Relaxed structures: Pa-3 RuTe2(100) on Fm-3m CaTe(100)

1 cell of RuTe2(100) on 2 of CaTe(100), with [001] along [001]; the film is strained by −0.9% and −0.9% in the plane and +0.6% along its normal. The learned potential PET-MAD placed the film on the substrate, for up to three pairs of terminations. DFT then relaxed up to 6 Å on each side of the interface, with the rest of the substrate held and the rest of the film rigid, and the same atoms of each slab alone.

The interface (12 Ca, 14 Ru and 40 Te atoms), relaxed in r2SCAN+rVV10:
66
Lattice="4.497 4.497 0 -4.497 4.497 0 0 0 53.76" pbc="T T F"
Te -4.494 4.496 7.033
Te 0.003 4.496 7.033
Ca -2.244 2.248 7.198
Ca -2.244 6.745 7.198
Ca -4.49 4.5 10.239
Ca 0.007 4.5 10.239
Te -2.246 2.25 10.291
Te -2.246 6.747 10.291
Te 0 0 13.444
Ca -2.248 2.248 13.444
Ca 2.248 2.248 13.444
Te 0 4.497 13.444
Ca 0 0 16.624
Te -2.248 2.248 16.624
Te 2.248 2.248 16.624
Ca 0 4.497 16.624
Ca 2.23 2.258 19.84
Te -0.019 4.507 19.761
Ca 2.255 6.729 19.843
Te 0.008 8.977 19.759
Ca -0.01 4.503 22.844
Ca 0.004 8.988 22.841
Te -2.191 2.202 23.124
Te 2.2 2.31 23.116
Te -3.742 4.119 25.804
Te -0.393 5.266 25.804
Ru -2.656 6.304 26.628
Ru 1.791 6.353 26.628
Te -0.413 2.938 27.339
Te 2.922 4.1 27.337
Te -2.647 5.229 28.944
Te 0.715 6.361 28.943
Ru -0.394 4.117 29.754
Ru 4.101 4.119 29.752
Te -1.502 1.871 30.586
Te 1.856 3.011 30.587
Te -3.752 4.122 32.151
Te -0.391 5.259 32.155
Ru 1.855 1.869 32.979
Ru 1.857 6.37 32.977
Te -0.392 2.982 33.804
Te 2.968 4.117 33.804
Te -2.643 5.229 35.38
Te 0.72 6.365 35.379
Ru -0.391 4.12 36.205
Ru 4.106 4.119 36.205
Te -1.503 1.874 37.03
Te 1.856 3.008 37.031
Te -3.752 4.122 38.604
Te -0.391 5.259 38.608
Ru 1.855 1.869 39.432
Ru 1.857 6.37 39.43
Te -0.392 2.982 40.258
Te 2.968 4.117 40.257
Te -2.643 5.229 41.833
Te 0.72 6.365 41.832
Ru -0.388 4.113 42.657
Ru 4.102 4.122 42.657
Te -1.47 1.878 43.456
Te 1.865 3.041 43.455
Te -3.731 4.141 45.13
Te -0.371 5.277 45.133
Ru 1.856 1.963 45.725
Ru 1.949 6.365 45.724
Te -0.391 2.942 46.721
Te 2.928 4.121 46.719

The strained slab of Pa-3 RuTe2(100) alone (14 Ru and 28 Te atoms), relaxed in r2SCAN+rVV10:
42
Lattice="4.497 4.497 0 -4.497 4.497 0 0 0 34.56" pbc="T T F"
Te -3.691 4.145 6.794
Te -0.371 5.323 6.795
Ru -2.639 6.308 7.754
Ru 1.792 6.375 7.754
Te -0.405 2.974 8.389
Te 2.954 4.112 8.389
Te -2.65 5.22 10.02
Te 0.703 6.363 10.02
Ru -0.394 4.126 10.825
Ru 4.106 4.123 10.824
Te -1.502 1.873 11.657
Te 1.853 3.014 11.658
Te -3.754 4.122 13.226
Te -0.394 5.26 13.23
Ru 1.853 1.87 14.054
Ru 1.855 6.371 14.052
Te -0.395 2.983 14.88
Te 2.966 4.118 14.879
Te -2.645 5.23 16.455
Te 0.717 6.366 16.454
Ru -0.393 4.121 17.28
Ru 4.103 4.119 17.28
Te -1.505 1.874 18.105
Te 1.854 3.009 18.106
Te -3.754 4.122 19.679
Te -0.394 5.26 19.683
Ru 1.853 1.87 20.507
Ru 1.855 6.371 20.505
Te -0.395 2.983 21.332
Te 2.966 4.118 21.332
Te -2.645 5.23 22.908
Te 0.717 6.366 22.907
Ru -0.391 4.114 23.732
Ru 4.1 4.122 23.732
Te -1.472 1.878 24.531
Te 1.862 3.041 24.53
Te -3.733 4.142 26.205
Te -0.373 5.277 26.208
Ru 1.853 1.963 26.8
Ru 1.947 6.366 26.799
Te -0.393 2.942 27.796
Te 2.926 4.122 27.794
